Relaxed surfaces of NaAu4Cd2 (I4/mmm)

Miller indices refer to the conventional cell with roughly a = 7.1 Å, c = 5.5 Å. A slab's termination, or an adsorbate's site, needn't be the most stable one. Unless it was free, the lattice is the bulk crystal's, which may come from another functional.

A (110) slab with Cd4 beyond the crystal's formula (Au8Cd8Na2), relaxed in r2SCAN:
18
Lattice="5.5761 0 0 2.788 5.0056 0 0 0 25.849" pbc="T T F"
Cd 0 0 7.289
Cd 1.394 2.503 7.939
Cd 4.182 2.503 7.939
Au 2.788 0 8.18
Au 2.788 1.904 10.394
Au 5.576 3.101 10.394
Na 0 0 10.494
Au 2.788 0 12.408
Cd 1.394 2.503 12.925
Cd 4.182 2.503 12.925
Au 0 0 13.441
Na 2.788 0 15.355
Au 5.576 1.904 15.455
Au 2.788 3.101 15.455
Au 0 0 17.669
Cd 1.394 2.503 17.91
Cd 4.182 2.503 17.91
Cd 2.788 0 18.56

A (110) slab with Au2Cd6 beyond the crystal's formula (Au18Cd14Na4), relaxed in r2SCAN:
36
Lattice="5.5761 0 0 0 10.0113 0 0 0 25.849" pbc="T T F"
Cd 0 0 7.266
Au 2.788 5.006 7.554
Cd 1.399 2.538 7.925
Cd 4.177 2.538 7.925
Cd 1.399 7.473 7.925
Cd 4.177 7.473 7.925
Au 2.788 0 8.187
Au 0 5.006 8.225
Au 2.788 1.883 10.386
Au 0 3.062 10.403
Au 0 6.949 10.403
Au 2.788 8.128 10.386
Na 0 0 10.483
Na 2.788 5.006 10.46
Au 2.788 0 12.423
Au 0 5.006 12.406
Cd 1.394 2.509 12.925
Cd 4.182 2.509 12.925
Cd 1.394 7.503 12.925
Cd 4.182 7.503 12.925
Au 0 0 13.426
Au 2.788 5.006 13.443
Na 2.788 0 15.366
Au 2.788 3.062 15.446
Na 0 5.006 15.389
Au 2.788 6.949 15.446
Au 0 1.883 15.463
Au 0 8.128 15.463
Au 2.788 5.006 17.624
Au 0 0 17.662
Cd 1.389 2.538 17.924
Cd 4.188 2.538 17.924
Cd 1.389 7.473 17.924
Cd 4.188 7.473 17.924
Au 0 5.006 18.295
Cd 2.788 0 18.583

A (110) slab with Cd2Na beyond the crystal's formula (Au20Cd12Na6), relaxed in r2SCAN:
38
Lattice="5.7297 0 0 0.3032 9.7428 0 0 0 29.8369" pbc="T T F"
Na 0.01 0.007 7.732
Au 4.389 2.424 9.459
Au 1.649 7.328 9.459
Cd 2.866 0.005 9.919
Cd 1.517 2.438 9.907
Cd 0.155 4.875 9.893
Cd 4.522 7.314 9.913
Au 3.017 4.875 10.158
Au 0.006 0.006 10.469
Au 1.742 0.973 12.447
Na 4.411 2.458 12.424
Au 1.366 3.936 12.37
Au 4.658 5.801 12.364
Na 1.623 7.289 12.422
Au 4.296 8.792 12.437
Au 0.007 0.003 14.425
Au 3.01 4.867 14.416
Cd 2.871 0.008 14.949
Cd 5.876 4.864 14.874
Cd 4.518 7.299 14.888
Cd 1.514 2.443 14.963
Au 4.38 2.44 15.421
Au 1.653 7.304 15.412
Na 0.037 0.018 17.415
Na 2.978 4.849 17.413
Au 5.648 6.334 17.39
Au 3.396 8.258 17.4
Au 2.731 1.506 17.473
Au 0.294 3.372 17.467
Au 1.654 7.301 19.368
Au 4.373 2.432 19.679
Cd 1.505 2.432 19.944
Cd 5.873 4.869 19.929
Cd 4.523 7.302 19.918
Cd 3.17 9.735 19.924
Au 3.001 4.884 20.378
Au 0.314 9.722 20.378
Na 1.65 7.3 22.105

A (110) slab with Au6Cd2 beyond the crystal's formula (Au22Cd10Na4), relaxed in r2SCAN:
36
Lattice="5.7297 0 0 0.3032 9.7428 0 0 0 25.849" pbc="T T F"
Au 2.968 4.874 7.606
Au 0.352 9.736 7.604
Cd 1.507 2.432 7.921
Cd 5.832 4.906 7.918
Cd 3.216 9.705 7.907
Au 4.373 2.434 8.12
Au 1.662 7.305 8.146
Au 4.528 7.309 8.134
Au 2.701 1.525 10.376
Au 0.318 3.342 10.377
Au 5.772 6.309 10.44
Au 3.275 8.307 10.438
Na 3.031 4.894 10.464
Na 6.018 9.721 10.477
Au 4.376 2.429 12.395
Au 1.657 7.314 12.429
Cd 2.863 0.004 12.945
Cd 1.51 2.431 12.904
Cd 0.153 4.867 12.942
Cd 4.523 7.312 12.907
Au 3.02 4.864 13.42
Au 5.727 0.007 13.454
Na 4.388 2.458 15.372
Au 1.401 3.872 15.412
Au 4.634 5.869 15.409
Na 1.646 7.285 15.385
Au 1.672 0.911 15.473
Au 4.359 8.836 15.472
Au 0 0.002 17.729
Au 3.014 4.873 17.703
Au 5.878 4.869 17.715
Cd 2.867 0.003 17.928
Cd 1.46 2.473 17.942
Cd 4.574 7.272 17.931
Au 4.324 2.442 18.245
Au 1.709 7.305 18.243

A (110) slab with Au2Cd2 beyond the crystal's formula (Au10Cd6Na2), relaxed in r2SCAN:
18
Lattice="5.5761 0 0 2.788 5.0056 0 0 0 25.849" pbc="T T F"
Au 0 0 7.574
Cd 1.394 2.503 7.94
Cd 4.182 2.503 7.94
Au 2.788 0 8.189
Au 2.788 1.906 10.4
Au 5.576 3.1 10.4
Na 0 0 10.463
Au 2.788 0 12.418
Cd 1.394 2.503 12.925
Cd 4.182 2.503 12.925
Au 0 0 13.431
Na 2.788 0 15.386
Au 5.576 1.906 15.449
Au 2.788 3.1 15.449
Au 0 0 17.66
Cd 1.394 2.503 17.909
Cd 4.182 2.503 17.909
Au 2.788 0 18.275

A (110) slab with Na2 beyond the crystal's formula (Au16Cd8Na6), relaxed in r2SCAN:
30
Lattice="5.5761 0 0 0 10.0113 0 0 0 24.8313" pbc="T T F"
Na 2.788 0.131 7.48
Au 0 1.999 7.458
Au 2.788 3.007 7.458
Na 0 4.875 7.48
Au 2.788 5.137 9.302
Au 0 9.88 9.302
Cd 1.394 2.503 9.936
Cd 4.182 2.503 9.936
Cd 1.394 7.508 9.974
Cd 4.182 7.508 9.974
Au 0 5.027 10.355
Au 2.788 9.989 10.355
Na 0 0 12.416
Au 2.788 1.899 12.376
Au 0 3.106 12.376
Na 2.788 5.006 12.416
Au 0 6.905 12.455
Au 2.788 8.112 12.455
Au 2.788 0.022 14.477
Au 0 4.984 14.477
Cd 1.394 2.503 14.857
Cd 4.182 2.503 14.857
Cd 1.394 7.508 14.895
Cd 4.182 7.508 14.895
Au 0 0.131 15.53
Au 2.788 4.875 15.53
Na 0 5.137 17.351
Au 2.788 7.004 17.373
Au 0 8.013 17.373
Na 2.788 9.88 17.351

A (110) slab with Au2Cd2Na2 beyond the crystal's formula (Au10Cd6Na4), relaxed in r2SCAN:
20
Lattice="5.5761 0 0 2.788 5.0056 0 0 0 29.8369" pbc="T T F"
Na 0 0 7.75
Au 2.788 0 9.337
Cd 1.394 2.503 9.891
Cd 4.182 2.503 9.891
Au 0 0 10.472
Na 2.788 0 12.396
Au 5.576 1.985 12.421
Au 2.788 3.021 12.421
Au 0 0 14.416
Cd 1.394 2.503 14.918
Cd 4.182 2.503 14.918
Au 2.788 0 15.421
Na 0 0 17.44
Au 2.788 1.985 17.416
Au 5.576 3.021 17.416
Au 2.788 0 19.365
Cd 1.394 2.503 19.946
Cd 4.182 2.503 19.946
Au 0 0 20.5
Na 2.788 0 22.087

A (110) slab with Au2Cd4Na3 beyond the crystal's formula (Au14Cd10Na6), relaxed in r2SCAN:
30
Lattice="5.5761 0 0 0 10.0113 0 0 0 29.8369" pbc="T T F"
Cd 2.787 8.112 9.693
Na 5.573 0.086 10.016
Na 2.774 5.018 10.003
Au 5.575 7.143 9.994
Au 2.786 0.079 11.761
Au 5.571 4.918 11.756
Cd 1.394 2.518 12.399
Cd 4.179 2.515 12.397
Cd 1.398 7.536 12.485
Cd 4.175 7.538 12.488
Au 0 0.029 12.885
Au 2.787 5.026 12.851
Na 2.788 0 14.918
Au 5.575 1.936 14.919
Au 2.789 3.097 14.896
Na 0 5.006 14.918
Au 2.787 6.914 14.941
Au 0.001 8.076 14.918
Au 2.789 4.985 16.986
Au 0 9.982 16.952
Cd 1.401 2.473 17.349
Cd 4.178 2.475 17.351
Cd 1.397 7.496 17.44
Cd 4.182 7.493 17.438
Au 0.005 5.093 18.081
Au 2.79 9.932 18.075
Au 0.001 2.868 19.843
Na 2.802 4.993 19.834
Na 0.003 9.925 19.821
Cd 2.789 1.899 20.143

A (110) slab with Au2Cd2Na3 beyond the crystal's formula (Au22Cd12Na8), relaxed in r2SCAN:
42
Lattice="5.5761 0 0 0 10.0113 0 0 0 29.8369" pbc="T T F"
Na 2.788 0.631 7.469
Au 0 1.914 7.471
Na 0 4.832 7.598
Au 2.788 5.043 9.382
Au 0 9.903 9.384
Cd 1.407 2.554 9.927
Cd 4.169 2.554 9.927
Cd 1.4 7.503 9.917
Cd 4.176 7.503 9.917
Au 2.788 0.004 10.299
Au 0 5.049 10.414
Na 0 0.006 12.385
Au 2.788 1.919 12.396
Au 0 3.057 12.397
Na 2.788 5.011 12.414
Au 0 6.97 12.445
Au 2.788 8.09 12.411
Au 0 5.001 14.422
Au 2.788 10.006 14.439
Cd 1.394 2.503 14.895
Cd 4.182 2.503 14.895
Cd 1.394 7.509 14.942
Cd 4.182 7.509 14.942
Au 0 0.006 15.397
Au 2.788 5.01 15.415
Au 0 1.921 17.426
Au 2.788 3.041 17.391
Na 0 5 17.423
Au 2.788 6.954 17.44
Au 0 8.092 17.441
Na 2.788 10.005 17.452
Au 2.788 4.962 19.423
Au 0 10.007 19.538
Cd 1.388 2.508 19.92
Cd 4.188 2.508 19.92
Cd 1.381 7.457 19.91
Cd 4.195 7.457 19.91
Au 2.788 0.108 20.453
Au 0 4.968 20.455
Na 2.788 5.18 22.239
Au 2.788 8.097 22.365
Na 0 9.38 22.368

A (110) slab with Cd4Na2 beyond the crystal's formula (Au16Cd12Na6), relaxed in r2SCAN:
34
Lattice="5.5761 0 0 0 10.0113 0 0 0 29.8369" pbc="T T F"
Cd 1.394 7.508 7.534
Cd 4.182 7.508 7.534
Au 0 6.852 9.89
Au 2.788 8.165 9.89
Na 2.788 5.14 9.98
Na 0 9.877 9.98
Au 2.788 0.137 11.805
Au 0 4.869 11.805
Cd 1.394 7.508 12.383
Cd 4.182 7.508 12.383
Cd 1.394 2.503 12.497
Cd 4.182 2.503 12.497
Au 0 0.031 12.862
Au 2.788 4.975 12.862
Au 2.788 6.929 14.846
Au 0 8.088 14.846
Na 2.788 0 14.918
Na 0 5.006 14.918
Au 0 1.923 14.991
Au 2.788 3.082 14.991
Au 2.788 5.037 16.975
Au 0 9.98 16.975
Cd 1.394 7.508 17.34
Cd 4.182 7.508 17.34
Cd 1.394 2.503 17.454
Cd 4.182 2.503 17.454
Au 0 5.142 18.032
Au 2.788 9.875 18.032
Na 0 0.134 19.857
Au 2.788 1.846 19.947
Au 0 3.159 19.947
Na 2.788 4.871 19.857
Cd 1.394 2.503 22.303
Cd 4.182 2.503 22.303

A (110) slab with Au4 beyond the crystal's formula (Au12Cd4Na2), relaxed in r2SCAN:
18
Lattice="5.5761 0 0 2.788 5.0056 0 0 0 25.849" pbc="T T F"
Au 0 0 7.667
Cd 1.394 2.503 7.87
Au 4.182 2.503 8.037
Au 2.788 0 8.115
Au 2.747 1.915 10.405
Au 5.617 3.09 10.405
Na 0 0 10.507
Au 2.788 0 12.383
Cd 1.394 2.503 12.937
Cd 4.182 2.503 12.912
Au 0 0 13.466
Na 2.788 0 15.342
Au 5.535 1.915 15.444
Au 2.829 3.09 15.444
Au 0 0 17.734
Au 1.394 2.503 17.812
Cd 4.182 2.503 17.979
Au 2.788 0 18.182
